Relaxed crystal structures

ZrO2 (P-62m), relaxed in PBE:
{"group": "P-62m", "cell": {"a": 5.644, "c": 3.314}, "sites": [["Zr", "1b", 0, 0, 0.5], ["Zr", "2c", "1/3", "2/3", 0], ["O", "3f", 0.2612, 0, 0], ["O", "3g", 0.5964, 0, 0.5]]}

ZrO2 (I4/mmm), relaxed in PBE:
{"group": "I4/mmm", "cell": {"a": 2.958, "c": 6.813}, "sites": [["Zr", "2a", 0, 0, 0], ["O", "4e", 0, 0, 0.3441]]}

ZrO2 (P63/mmc), relaxed in PBE:
{"group": "P6_3/mmc", "cell": {"a": 3.527, "c": 5.986}, "sites": [["Zr", "2c", "1/3", "2/3", 0.25], ["O", "2a", 0, 0, 0], ["O", "2d", "1/3", "2/3", 0.75]]}

ZrO2 (P4/nmm), relaxed in PBE:
{"group": "P4/nmm", "origin": 2, "cell": {"a": 3.46, "c": 5.358}, "sites": [["Zr", "2c", 0.25, 0.25, 0.2359], ["O", "2a", 0.75, 0.25, 0], ["O", "2c", 0.25, 0.25, 0.62]]}
